Relaxed surfaces of Ir3Si2 (P-3m1)

Miller indices refer to the conventional cell with roughly a = 4.0 Å, c = 5.1 Å. A slab's termination, or an adsorbate's site, needn't be the most stable one. Unless it was free, the lattice is the bulk crystal's, which may come from another functional.

A (01-11) slab (18 Ir and 12 Si atoms), relaxed in LDA:
30
Lattice="3.9503 0 0 -1.9751 6.1436 0 0 0 31.1591" pbc="T T F"
Si 1.974 4.052 7.356
Ir 1.974 1.976 8.541
Ir -0.001 4.074 8.473
Ir 1.974 6.12 8.561
Si -0.001 2.141 9.787
Si -0.001 5.935 9.918
Ir 1.975 1.915 11.346
Ir 1.974 6.014 11.326
Ir 0 3.941 11.35
Si 1.975 4.036 12.634
Si -0.001 1.674 12.837
Ir 1.974 1.782 14.149
Ir -0.001 3.81 14.167
Ir 1.975 5.834 14.181
Si 0 5.942 15.479
Si 1.975 3.583 15.68
Ir 1.976 1.6 17.01
Ir 0 3.691 16.978
Ir 1.976 5.715 16.993
Si 0.001 1.708 18.322
Si 0 5.489 18.525
Ir 1.976 1.466 19.813
Ir 0.001 3.511 19.833
Ir 1.976 5.584 19.809
Si 1.976 3.59 21.242
Si 0.001 1.241 21.372
Ir 1.976 1.406 22.618
Ir 0.001 3.405 22.598
Ir 1.976 5.451 22.686
Si 0.001 5.473 23.804

A (0001) slab (18 Ir and 12 Si atoms), relaxed in LDA:
30
Lattice="3.9503 0 0 0 6.8421 0 0 0 29.6289" pbc="T T F"
Ir 0 6.836 7.429
Si 1.975 1.124 8.11
Si 0 4.6 8.218
Ir 0 2.327 8.843
Ir 1.975 5.676 8.941
Ir 1.975 1.146 10.598
Ir 0 4.561 10.632
Si 0 2.286 11.199
Si 1.975 5.698 11.27
Ir 0 0.018 12.272
Ir 1.975 3.401 12.278
Si 1.975 1.142 13.306
Si 0 4.557 13.281
Ir 0 2.284 13.94
Ir 1.975 5.696 13.934
Ir 1.975 1.137 15.689
Ir 0 4.568 15.695
Si 0 2.279 16.323
Si 1.975 5.706 16.348
Ir 0 0.02 17.351
Ir 1.975 3.403 17.357
Si 1.975 1.135 18.43
Si 0 4.566 18.358
Ir 0 2.275 19.031
Ir 1.975 5.703 18.997
Ir 0 4.587 20.687
Ir 1.975 1.094 20.786
Si 1.975 5.664 21.411
Si 0 2.297 21.519
Ir 1.975 3.428 22.2

A (10-11) slab (18 Ir and 12 Si atoms), relaxed in LDA:
30
Lattice="3.9503 0 0 1.9751 6.1436 0 0 0 30.4565" pbc="T T F"
Ir 1.976 0.643 7.358
Si 1.976 5.639 7.743
Ir 3.952 4.187 8.239
Si 1.977 2.723 8.403
Ir 3.952 1.569 9.11
Ir 1.976 5.007 10.05
Si 3.951 3.812 10.593
Ir 1.976 2.334 10.97
Si 3.951 0.848 11.341
Ir 3.951 5.814 11.937
Ir 3.951 3.092 12.847
Si 1.976 1.929 13.429
Ir 3.95 0.428 13.808
Si 3.951 5.076 14.182
Ir 1.976 3.912 14.778
Ir 1.975 1.183 15.679
Si 3.95 0.02 16.275
Ir 3.95 4.668 16.649
Si 1.975 3.167 17.028
Ir 3.95 2.004 17.609
Ir 1.975 5.425 18.52
Si 3.95 4.248 19.115
Ir 1.974 2.761 19.486
Si 3.949 1.283 19.863
Ir 1.974 0.089 20.406
Ir 3.948 3.527 21.346
Si 1.973 2.373 22.054
Ir 3.949 0.909 22.217
Si 3.949 5.601 22.714
Ir 1.974 4.453 23.098

A (10-12) slab (18 Ir and 12 Si atoms), relaxed in LDA:
30
Lattice="3.9503 0 0 0 8.5355 0 0 0 24.8491" pbc="T T F"
Si 1.975 1.602 7.144
Ir 0 3.087 7.298
Ir 0 0.279 7.448
Si 1.975 4.636 7.412
Ir 0 5.948 7.431
Ir 1.975 3.166 9.328
Si 0 7.336 9.282
Ir 1.975 0.314 9.401
Si 0 1.854 9.418
Ir 1.975 6.02 9.442
Si 1.975 4.553 11.266
Ir 0 0.401 11.372
Ir 0 3.255 11.399
Ir 0 6.095 11.433
Si 1.975 7.641 11.559
Si 0 1.82 13.291
Ir 1.975 3.366 13.416
Ir 1.975 6.206 13.45
Ir 1.975 0.525 13.477
Si 0 4.908 13.583
Ir 0 0.612 15.448
Ir 0 3.441 15.407
Si 1.975 7.607 15.431
Ir 0 6.295 15.521
Si 1.975 2.125 15.567
Ir 1.975 0.646 17.401
Ir 1.975 3.513 17.418
Si 0 4.825 17.438
Ir 1.975 6.374 17.551
Si 0 7.859 17.705

A (11-20) slab (18 Ir and 12 Si atoms), relaxed in LDA:
30
Lattice="5.103 0 0 0 6.8421 0 0 0 24.1957" pbc="T T F"
Si 4.072 1.202 7.109
Si 1.031 5.64 7.109
Ir 1.596 1.072 7.2
Ir 3.507 5.77 7.2
Ir 0 3.421 7.294
Ir 3.382 2.243 9.141
Si 1.027 2.293 9.129
Si 4.076 4.549 9.129
Ir 1.721 4.6 9.141
Ir 0 0 9.209
Ir 1.669 1.143 11.127
Si 4.063 1.135 11.106
Ir 0 3.421 11.077
Si 1.04 5.707 11.106
Ir 3.434 5.699 11.127
Ir 0 0 13.119
Si 1.04 2.286 13.09
Ir 3.434 2.278 13.069
Ir 1.669 4.564 13.069
Si 4.063 4.556 13.09
Ir 0 3.421 14.987
Si 4.076 1.128 15.067
Ir 1.721 1.179 15.054
Si 1.027 5.714 15.067
Ir 3.382 5.664 15.054
Ir 0 0 16.901
Ir 3.507 2.349 16.995
Ir 1.596 4.493 16.995
Si 1.031 2.219 17.087
Si 4.072 4.623 17.087

A (10-13) slab (21 Ir and 14 Si atoms), relaxed in LDA:
35
Lattice="3.9503 0 0 1.9751 11.4618 0 0 0 24.4189" pbc="T T F"
Si 1.975 1.058 7.223
Ir 1.975 11.228 7.345
Ir 3.95 2.468 7.685
Si 1.975 3.892 8.009
Ir 3.95 5.193 8.285
Si 1.975 9.227 8.656
Ir 3.95 7.868 8.801
Ir 3.95 10.657 9.164
Si 3.95 0.734 9.528
Ir 1.975 2.058 9.655
Ir 1.975 4.829 10.267
Si 3.95 6.15 10.38
Ir 1.975 7.631 10.721
Si 3.95 9.129 11.079
Ir 1.975 10.413 11.159
Ir 3.95 1.744 11.721
Si 1.975 3.046 11.82
Ir 3.95 4.544 12.209
Si 1.975 6.041 12.599
Ir 3.95 7.344 12.698
Ir 3.95 10.137 13.26
Si 1.975 11.42 13.34
Ir 1.975 1.456 13.698
Si 3.95 2.938 14.039
Ir 1.975 4.258 14.152
Ir 1.975 7.03 14.764
Si 3.95 8.354 14.891
Ir 1.975 9.893 15.255
Ir 3.95 1.219 15.618
Si 3.95 11.322 15.763
Ir 3.95 3.895 16.134
Si 1.975 5.196 16.41
Ir 3.95 6.62 16.734
Ir 3.95 9.322 17.073
Si 1.975 8.03 17.196
